Relaxed structures: BaPdCu5P2

One point defect at a time was put into BaPdCu5P2: P vacancy; P-on-Pd antisite. The perfect cell has 36 atoms. Its lattice was held, and the atoms relaxed.

BaPdCu5P2 (P4/mmm), relaxed in r2SCAN:
{"group": "P4/mmm", "cell": {"a": 4.157, "c": 8.628}, "sites": [["Ba", "1a", 0, 0, 0], ["Cu", "1d", 0.5, 0.5, 0.5], ["Cu", "4i", 0, 0.5, 0.3233], ["P", "2h", 0.5, 0.5, 0.2141], ["Pd", "1b", 0, 0, 0.5]]}

BaPdCu5P2 (P4/mmm), relaxed in PBEsol:
{"group": "P4/mmm", "cell": {"a": 4.075, "c": 8.625}, "sites": [["Ba", "1a", 0, 0, 0], ["Cu", "1d", 0.5, 0.5, 0.5], ["Cu", "4i", 0, 0.5, 0.32], ["P", "2h", 0.5, 0.5, 0.205], ["Pd", "1b", 0, 0, 0.5]]}

A neutral P vacancy in BaPdCu5P2 (P4/mmm), 36-atom cell, relaxed in r2SCAN:
{"group": "I4mm", "cell": {"a": 8.314, "c": 17.256}, "sites": [["Ba", "8c", 0.2465, 0.2465, 0.7486], ["Cu", "2a", 0, 0, 0.0002], ["Cu", "2a", 0, 0, 0.4972], ["Cu", "4b", 0, 0.5, 0.0005], ["Cu", "8d", 0, 0.2425, 0.4144], ["Cu", "8d", 0, 0.2459, 0.0897], ["Cu", "8d", 0, 0.246, 0.587], ["Cu", "8d", 0, 0.252, 0.9113], ["P", "2a", 0, 0, 0.1506], ["P", "2a", 0, 0, 0.6476], ["P", "2a", 0, 0, 0.8595], ["P", "4b", 0, 0.5, 0.1398], ["P", "4b", 0, 0.5, 0.3558], ["Pd", "8c", 0.2488, 0.2488, 0.9992]]}

A neutral P vacancy in BaPdCu5P2 (P4/mmm), 36-atom cell, relaxed in PBEsol:
{"group": "I4mm", "cell": {"a": 8.15, "c": 17.25}, "sites": [["Ba", "8c", 0.2475, 0.2475, 0.7486], ["Cu", "2a", 0, 0, 0.4976], ["Cu", "2a", 0, 0, 0.9989], ["Cu", "4b", 0, 0.5, 0.001], ["Cu", "8d", 0, 0.2417, 0.4109], ["Cu", "8d", 0, 0.2449, 0.5898], ["Cu", "8d", 0, 0.2453, 0.0904], ["Cu", "8d", 0, 0.2522, 0.9101], ["P", "2a", 0, 0, 0.1538], ["P", "2a", 0, 0, 0.6539], ["P", "2a", 0, 0, 0.8553], ["P", "4b", 0, 0.5, 0.1432], ["P", "4b", 0, 0.5, 0.3521], ["Pd", "8c", 0.2498, 0.2498, 0.4992]]}

A neutral P-on-Pd antisite in BaPdCu5P2 (P4/mmm), 36-atom cell, relaxed in r2SCAN:
{"group": "I4/mmm", "cell": {"a": 8.314, "c": 17.256}, "sites": [["Ba", "4d", 0, 0.5, 0.25], ["Ba", "4e", 0, 0, 0.2525], ["Cu", "8h", 0.2407, 0.2407, 0.5], ["Cu", "16n", 0, 0.2293, 0.0828], ["Cu", "16n", 0, 0.2526, 0.4098], ["P", "2a", 0, 0, 0], ["P", "16m", 0.2498, 0.2498, 0.3569], ["Pd", "2b", 0, 0, 0.5], ["Pd", "4c", 0, 0.5, 0]]}

A neutral P-on-Pd antisite in BaPdCu5P2 (P4/mmm), 36-atom cell, relaxed in PBEsol:
{"group": "I4/mmm", "cell": {"a": 8.15, "c": 17.25}, "sites": [["Ba", "4d", 0, 0.5, 0.25], ["Ba", "4e", 0, 0, 0.2519], ["Cu", "8h", 0.2415, 0.2415, 0.5], ["Cu", "16n", 0, 0.231, 0.0846], ["Cu", "16n", 0, 0.252, 0.4083], ["P", "2a", 0, 0, 0], ["P", "16m", 0.2495, 0.2495, 0.1477], ["Pd", "2b", 0, 0, 0.5], ["Pd", "4c", 0, 0.5, 0]]}
